Relaxed surfaces of Cu3Sc3Te8 (R-3m)

Miller indices refer to the conventional cell with roughly a = 8.3 Å, c = 20.3 Å. A slab's termination, or an adsorbate's site, needn't be the most stable one. Unless it was free, the lattice is the bulk crystal's, which may come from another functional.

A (0001) slab (6 Cu, 6 Sc and 16 Te atoms), relaxed in r2SCAN with the first 11 atoms held:
28
Lattice="8.0917 0 0 -4.0458 7.0076 0 0 0 27.7753" pbc="T T F"
Te 0 0 12.547
Te -1.955 3.543 12.65
Te 1.955 3.543 12.65
Te 0 6.929 12.65
Cu 4.046 2.336 13.483
Cu 0 4.672 14.292
Cu 0 0 15.102
Te 0 2.414 15.934
Te -1.955 5.8 15.934
Te 1.955 5.8 15.934
Te 4.046 2.336 16.038
Cu 4.046 2.336 8.368
Cu 0 0 8.572
Te 0 4.672 9.136
Te 2.055 1.187 9.182
Te 6.036 1.187 9.182
Te 4.046 4.634 9.182
Sc 0 2.376 10.847
Sc -1.988 5.819 10.847
Sc 1.988 5.819 10.847
Cu 0 0 17.808
Sc -2.019 3.506 17.774
Sc 2.019 3.506 17.774
Sc 0 7.004 17.774
Te 1.912 1.104 19.321
Te 6.18 1.104 19.321
Te 4.046 4.8 19.321
Te 0 4.672 19.444

A (0001) slab (12 Cu, 12 Sc and 32 Te atoms), relaxed in r2SCAN:
56
Lattice="8.0917 0 0 0 14.0152 0 0 0 28.5848" pbc="T T F"
Te 2.209 8.15 9.036
Te 5.883 8.15 9.036
Te 2.072 1.23 9.09
Te 6.02 1.23 9.09
Te 0 4.673 9.122
Cu 0 13.874 9.07
Te 4.046 11.744 9.156
Te 4.046 4.354 9.437
Te 0 11.392 9.36
Cu 0 8.833 10.182
Cu 4.046 2.103 10.761
Sc 0 2.375 10.808
Sc 2.027 5.887 10.772
Sc 6.064 5.887 10.772
Sc 4.046 9.407 10.84
Sc 2.059 12.87 10.867
Sc 6.032 12.87 10.867
Te 0 7.318 12.31
Te 4.046 0.183 12.517
Te 4.046 7.045 12.542
Te 0 0.023 12.587
Te 1.842 3.665 12.709
Te 6.25 3.665 12.709
Te 2.192 10.646 12.763
Te 5.9 10.646 12.763
Cu 4.046 2.556 13.441
Cu 0 9.536 13.518
Cu 0 4.605 14.334
Cu 4.046 11.746 14.251
Cu 4.046 6.816 15.067
Cu 0 13.795 15.144
Te 1.854 5.705 15.821
Te 6.238 5.705 15.821
Te 2.204 12.686 15.876
Te 5.888 12.686 15.876
Te 4.046 2.313 15.998
Te 0 9.306 16.043
Te 0 2.153 16.068
Te 4.046 9.034 16.275
Sc 1.986 3.481 17.718
Sc 6.105 3.481 17.718
Sc 0 6.944 17.745
Cu 0 0.232 17.824
Sc 2.019 10.464 17.813
Sc 6.073 10.464 17.813
Sc 4.046 13.976 17.777
Cu 4.046 7.518 18.403
Te 0 11.997 19.147
Te 4.046 4.959 19.225
Te 0 4.607 19.429
Te 1.974 1.106 19.495
Te 6.118 1.106 19.495
Cu 4.046 2.477 19.515
Te 1.837 8.201 19.549
Te 6.255 8.201 19.549
Te 4.046 11.678 19.462

A (01-18) slab (15 Cu, 15 Sc and 40 Te atoms), relaxed in r2SCAN with the first 36 atoms held:
70
Lattice="8.0917 0 0 0 19.9003 0 0 0 29.4911" pbc="T T F"
Te 0 11.924 12.221
Te 4.046 1.912 12.279
Cu 4.046 6.899 12.312
Cu 0 9.371 12.269
Te 4.046 11.886 12.345
Sc 0 16.849 12.312
Te 0 1.874 12.403
Cu 0 4.427 12.355
Te 2.091 8.523 13.466
Te 6.001 8.523 13.466
Sc 2.023 13.559 13.517
Sc 6.069 13.559 13.517
Te 1.955 18.594 13.568
Te 6.137 18.594 13.568
Te 4.046 5.344 14.63
Cu 0 0.318 14.721
Cu 4.046 2.79 14.678
Sc 4.046 10.269 14.721
Te 0 15.232 14.689
Te 0 5.305 14.754
Te 4.046 15.194 14.813
Cu 4.046 17.747 14.764
Te 1.955 1.943 15.875
Te 6.137 1.943 15.875
Sc 2.023 6.978 15.926
Sc 6.069 6.978 15.926
Te 2.091 12.014 15.977
Te 6.001 12.014 15.977
Te 0 18.663 17.04
Sc 0 3.688 17.131
Te 4.046 8.651 17.098
Cu 4.046 13.638 17.131
Cu 0 16.11 17.088
Te 0 8.613 17.222
Cu 0 11.167 17.174
Te 4.046 18.625 17.164
Te 2.024 2.378 8.733
Te 6.067 2.378 8.733
Cu 4.046 0.99 9.147
Te 4.046 18.446 9.681
Cu 0 1.321 9.763
Te 0 18.58 9.807
Sc 4.046 3.864 10.255
Sc 2.096 0.193 11.09
Sc 5.996 0.193 11.09
Te 2.022 5.637 11.131
Te 6.07 5.637 11.131
Cu 0 14.184 11.201
Te 2.215 15.346 11.201
Te 5.877 15.346 11.201
Cu 4.046 17.545 12.116
Cu 4.046 4.008 17.079
Te 2.146 15.358 18.179
Te 5.946 15.358 18.179
Te 2.059 5.355 18.27
Te 6.033 5.355 18.27
Sc 2.016 0.417 18.391
Sc 6.076 0.417 18.391
Te 4.046 2.334 19.159
Te 4.046 12.062 19.243
Te 0 2.115 19.529
Cu 0 17.198 19.54
Te 0 11.842 19.692
Sc 4.046 17.07 19.655
Sc 2 13.708 20.459
Sc 6.091 13.708 20.459
Te 1.936 18.662 20.701
Te 6.156 18.662 20.701
Te 0 15.441 21.561
Te 4.046 15.16 21.853

A (01-12) slab (6 Cu, 6 Sc and 16 Te atoms), relaxed in r2SCAN with the first 14 atoms held:
28
Lattice="8.0917 0 0 0 8.2851 0 0 0 25.0083" pbc="T T F"
Cu 4.046 2.368 10.292
Cu 0 0.382 11.765
Te 1.955 2.375 11.758
Te 6.137 2.375 11.758
Sc 0 4.525 11.765
Te 1.955 6.675 11.771
Te 6.137 6.675 11.771
Cu 4.046 6.682 13.237
Te 0 0.466 14.555
Te 0 4.592 14.639
Te 4.046 0.507 14.678
Sc 2.023 2.549 14.658
Sc 6.069 2.549 14.658
Te 4.046 4.633 14.762
Te 0 0.275 8.412
Te 4.046 0.364 8.62
Te 0 4.561 8.791
Te 4.046 4.581 8.971
Sc 2.069 6.636 8.971
Sc 6.023 6.636 8.971
Cu 0 2.253 9.995
Cu 0 6.697 16.181
Cu 4.046 5.087 17.342
Sc 4.046 0.199 17.453
Te 2.621 2.779 17.724
Te 5.47 2.779 17.724
Te 1.996 6.67 17.818
Te 6.096 6.67 17.818

A (01-15) slab (9 Cu, 9 Sc and 24 Te atoms), relaxed in r2SCAN with the first 21 atoms held:
42
Lattice="8.0917 0 0 4.0458 13.5361 0 0 0 26.9935" pbc="T T F"
Te 1.955 5.686 11.13
Te 6.137 5.686 11.13
Te 8.092 12.403 11.121
Cu 4.046 9.914 11.494
Sc 2.023 0.722 11.977
Sc 6.069 0.722 11.977
Cu 8.092 7.49 11.977
Cu 4.046 5.065 12.459
Te 8.092 2.576 12.832
Te 6.137 9.294 12.823
Te 10.047 9.294 12.823
Te 4.046 2.561 12.961
Sc 8.092 11.235 13.748
Te 8.092 6.372 14.535
Te 4.046 6.357 14.664
Te 6.137 13.175 14.673
Te 10.047 13.175 14.673
Cu 8.092 3.868 15.037
Cu 4.046 1.443 15.519
Sc 6.069 8.211 15.519
Sc 10.115 8.211 15.519
Te 8.092 5.225 7.545
Te 4.046 4.962 8.088
Sc 6.055 6.957 8.631
Sc 10.128 6.957 8.631
Te 4.046 8.931 9.058
Te 2.135 1.935 9.263
Te 5.956 1.935 9.263
Te 8.092 8.727 9.599
Cu 8.092 0.777 9.798
Sc 8.092 3.744 10.053
Cu 4.046 3.569 10.381
Te 4.046 12.373 11.36
Cu 4.046 12.059 15.541
Te 8.092 10.034 16.403
Te 1.964 3.019 16.549
Te 6.128 3.019 16.549
Te 4.046 9.88 16.729
Sc 4.046 4.913 17.051
Cu 8.092 5.138 17.098
Te 6.169 6.591 18.024
Te 10.015 6.591 18.024

A (0001) slab (18 Cu, 18 Sc and 48 Te atoms), relaxed in r2SCAN with the first 33 atoms held:
84
Lattice="8.0917 0 0 4.0458 21.0228 0 0 0 28.5848" pbc="T T F"
Te 0 0 12.547
Te 4.046 7.008 12.547
Te 8.092 14.015 12.547
Te 1.955 3.543 12.65
Te 6.137 3.543 12.65
Te 8.092 6.929 12.65
Te 2.091 10.551 12.65
Te 6.001 10.551 12.65
Te 4.046 13.937 12.65
Te 6.137 17.558 12.65
Te 10.047 17.558 12.65
Te 8.092 20.944 12.65
Cu 4.046 2.336 13.483
Cu 8.092 9.343 13.483
Cu 4.046 16.351 13.483
Cu 8.092 4.672 14.292
Cu 4.046 11.679 14.292
Cu 8.092 18.687 14.292
Cu 0 0 15.102
Cu 4.046 7.008 15.102
Cu 8.092 14.015 15.102
Te 8.092 2.414 15.934
Te 1.955 5.8 15.934
Te 6.137 5.8 15.934
Te 4.046 9.422 15.934
Te 6.001 12.808 15.934
Te 10.183 12.808 15.934
Te 8.092 16.43 15.934
Te 6.137 19.816 15.934
Te 10.047 19.816 15.934
Te 4.046 2.336 16.038
Te 8.092 9.343 16.038
Te 4.046 16.351 16.038
Cu 4.048 16.456 8.452
Cu 8.096 13.965 8.769
Cu 8.092 0.277 8.885
Te 4.045 18.84 9.008
Te 4.046 4.833 9.07
Te 8.091 11.513 9.116
Te 4.045 11.693 9.141
Te 8.09 18.694 9.133
Te 8.09 4.687 9.156
Te 6.02 15.206 9.197
Te 10.168 15.21 9.203
Te 2.23 1.347 9.28
Te 5.862 1.346 9.279
Te 1.862 8.257 9.327
Te 6.237 8.261 9.335
Sc 8.092 2.38 10.838
Sc 2.034 5.824 10.819
Sc 6.057 5.824 10.819
Sc 4.045 9.35 10.823
Sc 6.071 12.808 10.818
Sc 10.112 12.807 10.818
Sc 8.091 16.402 10.847
Sc 6.092 19.878 10.816
Sc 10.091 19.878 10.815
Cu 4.047 2.965 10.875
Cu 8.1 9.391 10.884
Cu 4.045 6.775 17.73
Cu 4.044 20.558 17.726
Sc 2.005 3.516 17.772
Sc 6.087 3.516 17.773
Sc 8.092 6.997 17.764
Sc 6.079 10.533 17.767
Sc 10.105 10.533 17.768
Cu 8.088 13.59 17.816
Sc 4.046 13.999 17.757
Sc 6.06 17.517 17.774
Sc 10.124 17.517 17.773
Sc 8.092 20.958 17.752
Te 2.22 8.064 19.214
Te 5.871 8.064 19.213
Te 6.292 15.022 19.202
Te 9.889 15.02 19.198
Te 1.847 1.029 19.337
Te 6.244 1.03 19.339
Te 4.047 11.672 19.432
Te 8.093 18.666 19.446
Cu 4.045 2.225 19.457
Te 4.046 4.71 19.529
Te 8.093 4.659 19.457
Te 8.091 11.527 19.504
Te 4.046 18.606 19.463
